Relaxed structures from a DFT study of the gas-phase oxidative addition Ru(C6H6) + NH3 → RuH(C6H6)(NH2)

They can include metastable forms and fragments. Learned potentials proposed many of the starting structures.

A free molecule (6 C, 9 H, 1 N and 1 Ru atoms, singlet), relaxed in ωB97X-D3(BJ):
17
pbc="F F F"
Ru 0.314 0.705 -0.106
C -0.664 -0.824 1.227
H -0.777 -0.81 2.313
C 0.459 -1.415 0.642
H 1.233 -1.867 1.266
C 0.664 -1.29 -0.775
H 1.587 -1.661 -1.225
C -0.351 -0.743 -1.608
H -0.187 -0.665 -2.683
C -1.487 -0.148 -1.016
H -2.207 0.393 -1.631
C -1.594 -0.104 0.401
H -2.42 0.441 0.861
H 0.401 1.926 -1.158
N 1.445 1.792 0.956
H 1.77 2.702 0.664
H 1.813 1.568 1.873

The reactants' complex (6 C, 9 H, 1 N and 1 Ru atoms, triplet), relaxed in ωB97X-D3(BJ):
17
pbc="F F F"
Ru -0.416 0.576 0.352
C 0.251 1.072 -1.651
H 0.033 1.973 -2.227
C -0.614 -0.06 -1.738
H -1.492 -0.027 -2.387
C -0.323 -1.237 -0.99
H -0.983 -2.105 -1.06
C 0.819 -1.276 -0.147
H 1.031 -2.173 0.441
C 1.671 -0.144 -0.036
H 2.544 -0.176 0.62
C 1.387 1.033 -0.79
H 2.04 1.904 -0.71
N -1.37 0.206 2.337
H -1.205 -0.746 2.644
H -2.374 0.35 2.297
H -0.999 0.829 3.045
